Relaxed crystal structures

Al2TiTe5 (P63/mmc), relaxed in r2SCAN+rVV10:
{"group": "P6_3/mmc", "cell": {"a": 3.928, "c": 32.715}, "sites": [["Al", "4f", "1/3", "2/3", 0.0576], ["Ti", "2c", "1/3", "2/3", 0.25], ["Te", "2a", 0, 0, 0], ["Te", "4e", 0, 0, 0.1981], ["Te", "4f", "1/3", "2/3", 0.6005]]}

Al2TiTe5 (P-1), relaxed in r2SCAN+rVV10:
{"group": "P-1", "cell": {"a": 7.329, "b": 12.971, "c": 21.78, "alpha": 84.5, "beta": 93.74, "gamma": 90.01}, "sites": [["Ti", "1a", 0, 0, 0], ["Ti", "1d", 0.5, 0, 0], ["Ti", "1c", 0, 0.5, 0], ["Ti", "1e", 0.5, 0.5, 0], ["Ti", "2i", 0.2499, 0.2504, 0.0007], ["Ti", "2i", 0.7502, 0.2504, 0.0007], ["Te", "2i", 0.0156, 0.1526, 0.0802], ["Te", "2i", 0.5157, 0.1527, 0.0811], ["Te", "2i", 0.0156, 0.6526, 0.0803], ["Te", "2i", 0.5157, 0.6534, 0.0794], ["Te", "2i", 0.2655, 0.4034, 0.0811], ["Te", "2i", 0.7656, 0.4032, 0.081], ["Te", "2i", 0.2658, 0.9025, 0.0799], ["Te", "2i", 0.765, 0.9025, 0.0798], ["Te", "2i", 0.4086, 0.0933, 0.415], ["Te", "2i", 0.3925, 0.4179, 0.4288], ["Te", "2i", 0.4064, 0.755, 0.4149], ["Te", "2i", 0.8953, 0.2707, 0.4307], ["Te", "2i", 0.9083, 0.5988, 0.4116], ["Te", "2i", 0.9035, 0.9387, 0.4174], ["Te", "2i", 0.0313, 0.1251, 0.2604], ["Te", "2i", 0.0421, 0.8008, 0.2411], ["Te", "2i", 0.035, 0.4649, 0.253], ["Te", "2i", 0.5443, 0.9492, 0.2417], ["Te", "2i", 0.5293, 0.6164, 0.2583], ["Te", "2i", 0.5356, 0.2777, 0.2554], ["Al", "2i", 0.3897, 0.1037, 0.2913], ["Al", "2i", 0.3821, 0.7851, 0.2971], ["Al", "2i", 0.8886, 0.6278, 0.288], ["Al", "2i", 0.8817, 0.9448, 0.2995], ["Al", "2i", 0.0504, 0.1138, 0.3839], ["Al", "2i", 0.0549, 0.4314, 0.3708], ["Al", "2i", 0.5493, 0.5896, 0.3818], ["Al", "2i", 0.5581, 0.2725, 0.3732]]}

Al2TiTe5 (Cmcm), relaxed in r2SCAN+rVV10:
{"group": "Cmcm", "cell": {"a": 3.949, "b": 13.905, "c": 19.236}, "sites": [["Ti", "4a", 0, 0, 0], ["Te", "8f", 0, 0.0831, 0.1374], ["Te", "8f", 0, 0.3635, 0.034], ["Te", "4c", 0, 0.3359, 0.25], ["Al", "8f", 0, 0.4599, 0.1512]]}

Al2TiTe5 (C2/m), relaxed in r2SCAN+rVV10:
{"group": "C2/m", "cell": {"a": 37.622, "b": 3.953, "c": 6.778, "beta": 90.75}, "sites": [["Te", "4i", 0.029, 0, 0.2585], ["Al", "4i", 0.9644, 0, 0.1197], ["Te", "4i", 0.4268, 0, 0.2746], ["Al", "4i", 0.3714, 0, 0.0331], ["Te", "4i", 0.8596, 0, 0.7905], ["Te", "4i", 0.3188, 0, 0.2808], ["Ti", "4i", 0.7922, 0, 0.0211], ["Te", "4i", 0.2681, 0, 0.7613]]}

Al2TiTe5 (P21/m), relaxed in r2SCAN+rVV10:
{"group": "P2_1/m", "cell": {"a": 36.574, "b": 3.975, "c": 6.943, "beta": 90.79}, "sites": [["Te", "2e", 0.0164, 0.25, 0.7577], ["Ti", "2e", 0.0432, 0.75, 0.0053], ["Te", "2e", 0.0709, 0.25, 0.2563], ["Te", "2e", 0.1056, 0.75, 0.7791], ["Ti", "2e", 0.1298, 0.25, 0.0294], ["Te", "2e", 0.1596, 0.75, 0.279], ["Te", "2e", 0.1997, 0.25, 0.7969], ["Al", "2e", 0.2121, 0.75, 0.0307], ["Te", "2e", 0.2713, 0.75, 0.2552], ["Al", "2e", 0.3081, 0.25, 0.0965], ["Te", "2e", 0.3119, 0.25, 0.7249], ["Te", "2e", 0.3758, 0.25, 0.2214], ["Al", "2e", 0.3777, 0.25, 0.8548], ["Te", "2e", 0.4135, 0.75, 0.6805], ["Al", "2e", 0.4755, 0.75, 0.8578], ["Te", "2e", 0.4803, 0.75, 0.2409]]}

Al2TiTe5 (P3m1), relaxed in r2SCAN+rVV10:
{"group": "P3m1", "cell": {"a": 3.997, "c": 16.832}, "sites": [["Ti", "1a", 0, 0, 0], ["Te", "1c", "2/3", "1/3", 0.0943], ["Te", "1b", "1/3", "2/3", 0.2913], ["Al", "1c", "2/3", "1/3", 0.3751], ["Te", "1a", 0, 0, 0.4751], ["Al", "1a", 0, 0, 0.6266], ["Te", "1c", "2/3", "1/3", 0.7021], ["Te", "1b", "1/3", "2/3", 0.9034]]}

Al2TiTe5 (P-1), relaxed in r2SCAN+rVV10:
{"group": "P-1", "cell": {"a": 7.368, "b": 7.4, "c": 21.905, "alpha": 82.38, "beta": 93.26, "gamma": 119.9}, "sites": [["Ti", "1a", 0, 0, 0], ["Ti", "1d", 0.5, 0, 0], ["Ti", "1c", 0, 0.5, 0], ["Ti", "1e", 0.5, 0.5, 0], ["Te", "2i", 0.1632, 0.2999, 0.0804], ["Te", "2i", 0.6633, 0.2996, 0.0804], ["Te", "2i", 0.1636, 0.8, 0.0804], ["Te", "2i", 0.6637, 0.7999, 0.0799], ["Te", "2i", 0.0015, 0.4138, 0.2394], ["Te", "2i", 0.645, 0.7281, 0.2609], ["Te", "2i", 0.323, 0.0811, 0.2566], ["Te", "2i", 0.2901, 0.3331, 0.4311], ["Te", "2i", 0.6456, 0.0223, 0.4128], ["Te", "2i", -0.0264, 0.6687, 0.4126], ["Al", "2i", 0.6823, 0.0847, 0.2897], ["Al", "2i", -0.0081, 0.7025, 0.2894], ["Al", "2i", 0.6137, 0.6676, 0.3842], ["Al", "2i", 0.3014, 0.0478, 0.3797]]}

Al2TiTe5 (C2/m), relaxed in r2SCAN+rVV10:
{"group": "C2/m", "cell": {"a": 15.511, "b": 3.959, "c": 47.618, "beta": 92.23}, "sites": [["Al", "4i", 0.0404, 0, 0.06], ["Al", "4i", 0.053, 0, 0.296], ["Al", "4i", 0.0707, 0, 0.8648], ["Al", "4i", 0.2833, 0, 0.1961], ["Al", "4i", 0.3037, 0, 0.0675], ["Al", "4i", 0.3337, 0, 0.7628], ["Ti", "4i", 0.1136, 0, 0.5881], ["Ti", "4i", 0.2957, 0, 0.4706], ["Ti", "4i", 0.4688, 0, 0.3519], ["Te", "4i", 0.0426, 0, 0.2409], ["Te", "4i", 0.044, 0, 0.3856], ["Te", "4i", 0.0751, 0, 0.113], ["Te", "4i", 0.1013, 0, 0.6849], ["Te", "4i", 0.1356, 0, 0.4936], ["Te", "4i", 0.1785, 0, 0.0305], ["Te", "4i", 0.2128, 0, 0.8964], ["Te", "4i", 0.2735, 0, 0.5654], ["Te", "4i", 0.2892, 0, 0.2507], ["Te", "4i", 0.3173, 0, 0.8199], ["Te", "4i", 0.3145, 0, 0.3759], ["Te", "4i", 0.365, 0, 0.6793], ["Te", "4i", 0.4333, 0, 0.1722], ["Te", "4i", 0.4444, 0, 0.0383], ["Te", "4i", 0.4562, 0, 0.4469]]}
